Relaxed structures: P4/mcc NbTe4(100) on Immm Na2PtO2(010)

2 cells of NbTe4(100) on 3 of Na2PtO2(010), with [01-1] along [001]; the film is strained by +1.3% and −3.8% in the plane and +0.5% along its normal. The learned potential PET-MAD placed the film on the substrate, for up to three pairs of terminations. DFT then relaxed up to 6 Å on each side of the interface, with the rest of the substrate held and the rest of the film rigid, and the same atoms of each slab alone.

The interface (48 Na, 8 Nb, 48 O, 24 Pt and 32 Te atoms), relaxed in r2SCAN+rVV10:
160
Lattice="0 9.351 0 -9.4078 0 0 0 0 43.2" pbc="T T F"
Na -7.84 1.813 7.004
Na -4.704 1.813 7.004
Na -1.568 1.813 7.004
O -6.272 3.378 6.991
O -3.136 3.378 6.991
O 0 3.378 6.991
Pt -7.842 4.676 7.027
Pt -4.706 4.676 7.027
Pt -1.57 4.676 7.027
O -6.273 5.975 6.985
O -3.137 5.975 6.985
O -0.001 5.975 6.985
Na -7.838 7.54 7.009
Na -4.702 7.54 7.009
Na -1.566 7.54 7.009
O -7.843 1.315 9.229
O -4.707 1.315 9.229
O -1.571 1.315 9.229
O -7.841 8.034 9.23
O -4.705 8.034 9.23
O -1.569 8.034 9.23
Pt -6.274 9.349 9.186
Pt -3.138 9.349 9.186
Pt -0.002 9.349 9.186
Na -6.276 3.062 9.264
Na -3.14 3.062 9.264
Na -0.004 3.062 9.264
Na -6.271 6.29 9.263
Na -3.135 6.29 9.263
Na 0.001 6.29 9.263
Na -7.84 1.646 11.518
Na -4.704 1.646 11.518
Na -1.568 1.646 11.518
O -6.272 3.351 11.518
O -3.136 3.351 11.518
O 0 3.351 11.518
Pt -7.84 4.676 11.518
Pt -4.704 4.676 11.518
Pt -1.568 4.676 11.518
O -6.272 6 11.518
O -3.136 6 11.518
O 0 6 11.518
Na -7.84 7.705 11.518
Na -4.704 7.705 11.518
Na -1.568 7.705 11.518
Pt -6.272 0 13.788
Pt -3.136 0 13.788
Pt 0 0 13.788
O -7.84 1.325 13.788
O -4.704 1.325 13.788
O -1.568 1.325 13.788
Na -6.272 3.03 13.788
Na -3.136 3.03 13.788
Na 0 3.03 13.788
Na -6.272 6.321 13.788
Na -3.136 6.321 13.788
Na 0 6.321 13.788
O -7.84 8.026 13.788
O -4.704 8.026 13.788
O -1.568 8.026 13.788
Na -7.84 1.646 16.057
Na -4.704 1.646 16.057
Na -1.568 1.646 16.057
O -6.272 3.351 16.057
O -3.136 3.351 16.057
O 0 3.351 16.057
Pt -7.84 4.676 16.057
Pt -4.704 4.676 16.057
Pt -1.568 4.676 16.057
O -6.272 6 16.057
O -3.136 6 16.057
O 0 6 16.057
Na -7.84 7.705 16.057
Na -4.704 7.705 16.057
Na -1.568 7.705 16.057
Pt -6.276 0.001 18.31
Pt -3.139 0.001 18.291
Pt -0.004 0.001 18.313
O -7.845 1.321 18.322
O -4.708 1.319 18.297
O -1.571 1.32 18.312
Na -6.274 3.041 18.346
Na -3.137 3.049 18.349
Na -3.141 6.306 18.347
Na -0.007 6.312 18.349
O -7.843 8.032 18.325
O -4.709 8.033 18.307
O -1.571 8.034 18.307
Na -0.008 3.047 18.363
Na -6.274 6.306 18.361
Na -4.689 1.646 20.545
Na -7.86 1.653 20.59
Na -1.591 1.652 20.583
O -6.284 3.356 20.632
O -3.143 3.362 20.647
Pt -4.713 4.675 20.638
Pt -1.578 4.675 20.64
O -3.147 5.989 20.638
O -0.006 5.995 20.634
Na -7.833 7.699 20.597
Na -4.703 7.701 20.572
Na -1.599 7.707 20.564
O -0.01 3.358 20.682
Pt -7.849 4.675 20.671
O -6.282 5.992 20.675
O -4.706 1.29 22.729
O -7.884 1.306 22.831
O -1.573 1.28 22.789
O -7.836 8.04 22.846
O -4.74 8.058 22.774
O -1.591 8.05 22.771
Pt -3.152 9.342 22.755
Pt -6.293 0.009 22.875
Na -6.282 2.886 22.864
Na -0.017 6.449 22.87
Pt -0.017 9.334 22.884
Na -3.142 2.895 22.984
Na -3.174 6.448 22.953
Na -0.048 2.919 23.061
Na -6.263 6.427 23.06
Te -4.922 4.165 25.219
Te -1.458 5.235 25.221
Te -5.819 0.468 25.541
Te -0.275 8.972 25.625
Te -2.818 2.056 26.501
Te -3.499 7.361 26.452
Te -8.144 2.841 26.561
Te -7.579 6.789 26.621
Nb -3.205 4.688 27.484
Nb -0.966 6.826 27.538
Nb -7.641 0.252 27.589
Nb -5.425 2.53 27.561
Te -1.104 0.333 28.334
Te -0.454 4.233 28.483
Te -5.882 5.206 28.471
Te -5.004 9.101 28.452
Te -8.416 7.636 29.631
Te -3.644 2.928 29.726
Te -2.684 6.501 29.706
Te -7.284 1.99 29.758
Te -5.937 0.516 31.878
Te -5.046 4.321 31.876
Te -1.233 5.191 31.878
Te -0.342 8.997 31.876
Te -2.768 2.034 33.143
Te -8.214 2.804 33.141
Te -7.472 6.71 33.143
Te -3.51 7.48 33.141
Nb -7.845 0.085 34.011
Nb -5.493 2.424 34.01
Nb -3.141 4.761 34.011
Nb -0.789 7.099 34.01
Te -1.101 0.402 35.14
Te -0.486 4.442 35.147
Te -5.805 5.078 35.14
Te -5.19 9.117 35.147
Te -3.883 3.151 36.25
Te -8.587 7.827 36.25
Te -7.098 1.687 36.252
Te -2.395 6.362 36.252

The strained slab of P4/mcc NbTe4(100) alone (8 Nb and 32 Te atoms), relaxed in r2SCAN+rVV10:
40
Lattice="0 9.351 0 -9.4078 0 0 0 0 24" pbc="T T F"
Te -6.311 0.838 6.458
Te -4.791 4.01 6.459
Te -1.606 5.513 6.461
Te -0.086 8.686 6.458
Te -2.865 2.083 7.649
Te -8.239 2.768 7.649
Te -7.568 6.758 7.648
Te -3.533 7.441 7.65
Nb -7.902 0.088 8.717
Nb -5.554 2.421 8.716
Nb -3.199 4.761 8.718
Nb -0.843 7.103 8.717
Te -1.215 0.465 9.635
Te -0.478 4.383 9.635
Te -5.918 5.14 9.634
Te -5.181 9.057 9.636
Te -7.402 1.934 10.891
Te -3.698 2.912 10.889
Te -2.697 6.609 10.89
Te -8.401 7.587 10.889
Te -5.998 0.518 13.046
Te -5.108 4.324 13.044
Te -1.295 5.194 13.046
Te -0.404 9 13.044
Te -2.829 2.037 14.311
Te -8.275 2.807 14.309
Te -7.533 6.713 14.311
Te -3.571 7.482 14.309
Nb -7.906 0.088 15.178
Nb -5.554 2.426 15.178
Nb -3.202 4.764 15.178
Nb -0.85 7.102 15.178
Te -1.162 0.405 16.308
Te -0.547 4.444 16.315
Te -5.866 5.08 16.308
Te -5.251 9.12 16.315
Te -7.16 1.69 17.42
Te -3.945 3.154 17.418
Te -2.456 6.365 17.42
Te -8.649 7.83 17.418
